Relaxed surfaces of ZrNiGe2 (Pbam)

Miller indices refer to the conventional cell with roughly a = 9.2 Å, b = 10.0 Å, c = 8.2 Å. A slab's termination, or an adsorbate's site, needn't be the most stable one. Unless it was free, the lattice is the bulk crystal's, which may come from another functional.

A (001) slab (48 Ge, 24 Ni and 24 Zr atoms), relaxed in r2SCAN with the first 36 atoms held:
96
Lattice="9.3726 0 0 0 10.2356 0 0 0 30.5635" pbc="T T F"
Ni 4.686 0 13.327
Zr 7.743 0.511 13.318
Zr 3.057 4.607 13.318
Ni 0 5.118 13.327
Zr 6.316 5.629 13.318
Zr 1.63 9.725 13.318
Ni 0.813 2.539 13.358
Ni 5.5 2.579 13.358
Ni 3.873 7.656 13.358
Ni 8.559 7.697 13.358
Ge 3.173 1.835 14.077
Ge 7.859 3.283 14.077
Ge 1.514 6.953 14.077
Ge 6.2 8.4 14.077
Ge 5.815 1.02 15.282
Ge 0.381 1.2 15.282
Ge 5.067 3.918 15.282
Ge 1.128 4.098 15.282
Ge 8.244 6.138 15.282
Ge 4.306 6.318 15.282
Ge 8.992 9.036 15.282
Ge 3.558 9.215 15.282
Ge 3.173 1.835 16.487
Ge 7.859 3.283 16.487
Ge 1.514 6.953 16.487
Ge 6.2 8.4 16.487
Ni 4.686 0 17.237
Zr 7.743 0.511 17.246
Ni 0.813 2.539 17.206
Ni 5.5 2.579 17.206
Zr 3.057 4.607 17.246
Ni 0 5.118 17.237
Zr 6.316 5.629 17.246
Ni 3.873 7.656 17.206
Ni 8.559 7.697 17.206
Zr 1.63 9.725 17.246
Ge 5.734 0.696 7.541
Ge 3.639 9.54 7.541
Ge 3.227 1.829 8.602
Ge 7.971 3.324 8.642
Ge 1.402 6.911 8.642
Ge 6.146 8.407 8.602
Ni 5.561 2.519 9.42
Ni 3.811 7.717 9.42
Zr 7.704 0.518 9.496
Ni 0.784 2.571 9.503
Zr 2.97 4.609 9.497
Zr 6.402 5.626 9.497
Ni 8.589 7.664 9.503
Zr 1.669 9.717 9.496
Ni 0 5.118 9.598
Ni 4.686 0 9.71
Ge 5.058 3.904 11.332
Ge 4.314 6.332 11.332
Ge 5.854 1.101 11.437
Ge 0.383 1.209 11.38
Zr 3.109 1.844 11.388
Zr 7.779 3.268 11.409
Ge 1.138 4.035 11.413
Ge 8.234 6.2 11.413
Zr 1.594 6.967 11.409
Zr 6.264 8.391 11.388
Ge 8.989 9.027 11.38
Ge 3.518 9.135 11.437
Ge 5.065 3.914 19.144
Ge 4.307 6.321 19.144
Ge 5.874 1.066 19.173
Ge 0.367 1.202 19.178
Zr 3.123 1.851 19.152
Zr 7.803 3.266 19.199
Ge 1.148 4.071 19.178
Ge 8.225 6.164 19.178
Zr 1.57 6.97 19.199
Zr 6.25 8.385 19.152
Ge 9.006 9.034 19.178
Ge 3.499 9.169 19.173
Ni 4.686 0 20.953
Ni 1.08 2.482 21.013
Ni 5.428 2.563 21.013
Ni 3.944 7.673 21.013
Ni 8.292 7.753 21.013
Zr 3.066 4.601 21.094
Zr 6.306 5.635 21.094
Zr 7.722 0.403 21.172
Ni 0 5.118 21.166
Zr 1.65 9.832 21.172
Ge 3.343 1.792 21.988
Ge 7.568 3.271 21.997
Ge 1.804 6.965 21.997
Ge 6.03 8.443 21.988
Ge 1.148 3.835 23.04
Ge 8.225 6.4 23.04
Ge 9.24 1.704 23.092
Ge 0.133 8.532 23.092
Ge 5.056 3.778 23.223
Ge 4.317 6.458 23.223
